Relaxed structures: Ibam SiSe2(010) on I-42d AgGaSe2(101)

2 cells of SiSe2(010) on 2 of AgGaSe2(101), with [001] along [010]; the film is strained by +3.9% and +2.2% in the plane and −2.9% along its normal. The learned potential PET-MAD placed the film on the substrate, for up to three pairs of terminations. DFT then relaxed up to 6 Å on each side of the interface, with the rest of the substrate held and the rest of the film rigid, and the same atoms of each slab alone.

The interface (20 Ag, 20 Ga, 72 Se and 16 Si atoms), relaxed in r2SCAN+rVV10:
128
Lattice="5.9815 0 0 0 12.4817 0 0 0 57.6" pbc="T T F"
Se 4.583 3.966 6.984
Se 1.592 10.207 6.984
Se 1.618 1.597 7.804
Se 4.609 7.838 7.804
Ga 5.629 5.726 8.074
Ga 2.638 11.967 8.074
Ga 2.992 3.384 8.659
Ga 0.001 9.625 8.659
Se 1.634 5.357 9.289
Se 4.625 11.598 9.289
Ag 0.161 1.218 9.96
Ag 3.152 7.459 9.96
Se 4.273 2.935 10.679
Se 1.282 9.176 10.679
Ag 0 4.845 11.299
Ag 2.991 11.086 11.299
Se 1.495 0.619 12.154
Se 4.486 6.859 12.154
Ga 2.991 2.449 12.649
Ga 0 8.69 12.649
Se 1.679 4.367 13.305
Se 4.67 10.608 13.305
Ga 0 0.045 13.961
Ga 2.991 6.286 13.961
Se 4.486 1.875 14.456
Se 1.495 8.116 14.456
Ag 0 3.882 15.274
Ag 2.991 10.123 15.274
Se 4.302 5.801 15.93
Se 1.311 12.041 15.93
Ag 2.991 1.478 16.586
Ag 0 7.719 16.586
Se 1.495 3.485 17.404
Se 4.486 9.726 17.404
Ga 2.991 5.315 17.899
Ga 0 11.556 17.899
Se 4.67 0.993 18.555
Se 1.679 7.234 18.555
Ga 0 2.912 19.211
Ga 2.991 9.152 19.211
Se 4.486 4.742 19.706
Se 1.495 10.983 19.706
Ag 2.991 0.508 20.524
Ag 0 6.749 20.524
Se 1.311 2.426 21.18
Se 4.302 8.667 21.18
Ag 2.991 4.345 21.836
Ag 0 10.586 21.836
Se 4.486 0.111 22.654
Se 1.495 6.352 22.654
Ga 0 1.941 23.149
Ga 2.991 8.182 23.149
Se 4.67 3.86 23.805
Se 1.679 10.1 23.805
Ga 0 5.778 24.461
Ga 2.991 12.019 24.461
Se 1.495 1.368 24.956
Se 4.486 7.609 24.956
Ag 2.991 3.374 25.774
Ag 0 9.615 25.774
Se 1.311 5.293 26.43
Se 4.302 11.534 26.43
Ag 0.041 0.926 27.107
Ag 2.992 7.208 27.095
Se 4.51 2.936 27.878
Se 1.487 9.2 27.922
Ga 0.005 4.76 28.389
Ga 3.004 11.003 28.401
Se 4.704 6.721 29.025
Se 1.719 0.471 29.061
Ga 3.085 2.371 29.759
Ga 0.071 8.595 29.809
Se 1.664 4.338 30.086
Se 4.586 10.536 30.169
Ag 5.724 0.434 30.743
Ag 2.788 6.721 30.745
Ag 5.944 3.264 31.561
Ag 2.792 9.577 31.683
Se 3.917 1.857 31.913
Se 0.882 7.971 31.945
Se 1.668 12.09 33.194
Se 3.613 5.961 33.553
Se 4.633 9.694 34.073
Se 0.607 3.477 34.267
Si 0.178 11.276 34.748
Si 3.186 11.323 34.772
Si 2.085 5.072 35.014
Si 5.079 5.026 35.052
Se 4.696 0.384 35.516
Se 0.579 6.56 35.882
Se 1.697 10.51 36.285
Se 3.55 4.114 36.48
Se 2.787 0.835 38.837
Se 5.775 3.364 38.846
Se 2.787 7.076 38.837
Se 5.775 9.605 38.846
Si 1.291 2.098 40.028
Si 4.281 2.095 40.029
Si 1.291 8.339 40.028
Si 4.281 8.336 40.029
Se 5.778 0.835 41.217
Se 2.787 3.358 41.218
Se 5.778 7.076 41.217
Se 2.787 9.598 41.218
Se 2.784 0.244 43.529
Se 5.777 3.956 43.52
Se 2.784 6.485 43.529
Se 5.777 10.196 43.52
Si 1.29 5.215 44.712
Si 4.282 5.219 44.711
Si 1.29 11.456 44.712
Si 4.282 11.459 44.711
Se 5.777 0.237 45.901
Se 2.787 3.955 45.901
Se 5.777 6.478 45.901
Se 2.787 10.196 45.901
Se 2.786 0.824 48.24
Se 5.774 3.368 48.234
Se 2.786 7.065 48.24
Se 5.774 9.609 48.234
Si 1.288 2.1 49.416
Si 4.278 2.099 49.42
Si 1.288 8.341 49.416
Si 4.278 8.34 49.42
Se 5.775 0.85 50.616
Se 2.782 3.355 50.611
Se 5.775 7.091 50.616
Se 2.782 9.595 50.611

The strained slab of Ibam SiSe2(010) alone (32 Se and 16 Si atoms), relaxed in r2SCAN+rVV10:
48
Lattice="5.9815 0 0 0 12.4817 0 0 0 30.24" pbc="T T F"
Se 2.857 0.189 6.863
Se 5.699 4.021 6.865
Se 2.709 6.522 6.914
Se 5.85 10.168 6.914
Si 1.215 5.247 8.085
Si 4.204 5.246 8.084
Si 1.363 11.444 8.085
Si 4.353 11.443 8.083
Se 5.848 0.257 9.239
Se 2.71 3.951 9.241
Se 5.699 6.495 9.288
Se 2.86 10.194 9.289
Se 2.787 0.835 11.598
Se 5.775 3.364 11.608
Se 2.787 7.076 11.598
Se 5.775 9.605 11.608
Si 1.291 2.098 12.79
Si 4.281 2.095 12.79
Si 1.291 8.339 12.79
Si 4.281 8.336 12.79
Se 5.778 0.835 13.979
Se 2.787 3.358 13.98
Se 5.778 7.076 13.979
Se 2.787 9.598 13.98
Se 2.784 0.244 16.291
Se 5.777 3.956 16.281
Se 2.784 6.485 16.291
Se 5.777 10.196 16.281
Si 1.29 5.215 17.473
Si 4.282 5.219 17.473
Si 1.29 11.456 17.473
Si 4.282 11.459 17.473
Se 5.777 0.237 18.663
Se 2.787 3.955 18.662
Se 5.777 6.478 18.663
Se 2.787 10.196 18.662
Se 2.786 0.824 21.001
Se 5.774 3.368 20.995
Se 2.786 7.065 21.001
Se 5.774 9.609 20.995
Si 1.288 2.1 22.178
Si 4.278 2.099 22.182
Si 1.288 8.341 22.178
Si 4.278 8.34 22.182
Se 5.775 0.85 23.377
Se 2.782 3.355 23.373
Se 5.775 7.091 23.377
Se 2.782 9.595 23.373

The interface (20 Ag, 20 Ga, 72 Se and 16 Si atoms), relaxed in r2SCAN+rVV10:
128
Lattice="5.9815 0 0 0 12.4817 0 0 0 57.6" pbc="T T F"
Se 3.884 0.16 6.871
Se 0.893 6.401 6.871
Ag 2.8 4.954 7.417
Ag 5.791 11.195 7.417
Ag 5.674 1.465 8.204
Ag 2.684 7.706 8.204
Se 4.622 3.883 8.697
Se 1.631 10.124 8.697
Ga 0.081 5.856 9.032
Ga 3.072 12.097 9.032
Se 1.711 1.488 9.806
Se 4.702 7.729 9.806
Ga 2.996 3.444 10.447
Ga 0.005 9.684 10.447
Se 1.492 5.259 10.931
Se 4.483 11.5 10.931
Ag 0 1.016 11.752
Ag 2.991 7.256 11.752
Se 4.302 2.934 12.408
Se 1.311 9.175 12.408
Ag 0 4.853 13.065
Ag 2.991 11.094 13.065
Se 1.495 0.619 13.882
Se 4.486 6.859 13.882
Ga 2.991 2.449 14.377
Ga 0 8.69 14.377
Se 1.679 4.367 15.033
Se 4.67 10.608 15.033
Ga 0 0.045 15.69
Ga 2.991 6.286 15.69
Se 4.486 1.875 16.184
Se 1.495 8.116 16.184
Ag 0 3.882 17.002
Ag 2.991 10.123 17.002
Se 4.302 5.801 17.658
Se 1.311 12.041 17.658
Ag 2.991 1.478 18.314
Ag 0 7.719 18.314
Se 1.495 3.485 19.132
Se 4.486 9.726 19.132
Ga 2.991 5.315 19.627
Ga 0 11.556 19.627
Se 4.67 0.993 20.283
Se 1.679 7.234 20.283
Ga 0 2.912 20.939
Ga 2.991 9.152 20.939
Se 4.486 4.742 21.434
Se 1.495 10.983 21.434
Ag 2.991 0.508 22.252
Ag 0 6.749 22.252
Se 1.311 2.426 22.908
Se 4.302 8.667 22.908
Ag 2.991 4.345 23.564
Ag 0 10.586 23.564
Se 4.486 0.111 24.382
Se 1.495 6.352 24.382
Ga 0 1.941 24.877
Ga 2.991 8.182 24.877
Se 4.67 3.86 25.533
Se 1.679 10.1 25.533
Ga 0 5.778 26.189
Ga 2.991 12.019 26.189
Se 1.495 1.368 26.684
Se 4.486 7.609 26.684
Ag 3.038 3.356 27.556
Ag 0.045 9.598 27.584
Se 4.306 11.534 28.142
Se 1.243 5.218 28.166
Ag 3.083 6.941 28.79
Ag 0.125 0.849 28.873
Se 1.691 9.113 29.578
Se 4.548 2.89 29.655
Ga 5.93 4.849 30.183
Ga 3.032 11.117 30.156
Ga 5.663 8.76 30.728
Se 4.56 6.686 30.921
Se 1.617 0.389 30.973
Ga 2.675 2.508 31.049
Se 4.659 10.552 31.816
Se 1.456 4.301 31.939
Se 3.575 2.606 33.931
Se 2.381 8.793 33.965
Se 0.555 0.059 34.35
Se 5.409 6.304 34.442
Si 2.021 1.534 35.277
Si 5.061 1.49 35.31
Si 3.916 7.775 35.343
Si 0.919 7.749 35.386
Se 0.541 2.966 36.275
Se 5.406 9.213 36.335
Se 3.509 0.451 36.63
Se 2.449 6.683 36.72
Se 2.948 3.529 38.935
Se 5.936 6.058 38.944
Se 2.948 9.77 38.935
Se 5.936 12.299 38.944
Si 1.452 4.792 40.126
Si 4.442 4.788 40.127
Si 1.452 11.033 40.126
Si 4.442 11.029 40.127
Se 5.939 3.528 41.316
Se 2.948 6.051 41.317
Se 5.939 9.769 41.316
Se 2.948 12.292 41.317
Se 5.939 0.408 43.618
Se 2.945 2.937 43.627
Se 5.939 6.649 43.618
Se 2.945 9.178 43.627
Si 1.452 1.668 44.81
Si 4.443 1.671 44.809
Si 1.452 7.909 44.81
Si 4.443 7.912 44.809
Se 2.949 0.408 45.999
Se 5.939 2.931 46
Se 2.949 6.649 45.999
Se 5.939 9.171 46
Se 2.947 3.517 48.338
Se 5.935 6.062 48.332
Se 2.947 9.758 48.338
Se 5.935 12.302 48.332
Si 1.45 4.793 49.515
Si 4.44 4.793 49.518
Si 1.45 11.034 49.515
Si 4.44 11.034 49.518
Se 5.936 3.544 50.714
Se 2.943 6.048 50.71
Se 5.936 9.785 50.714
Se 2.943 12.289 50.71
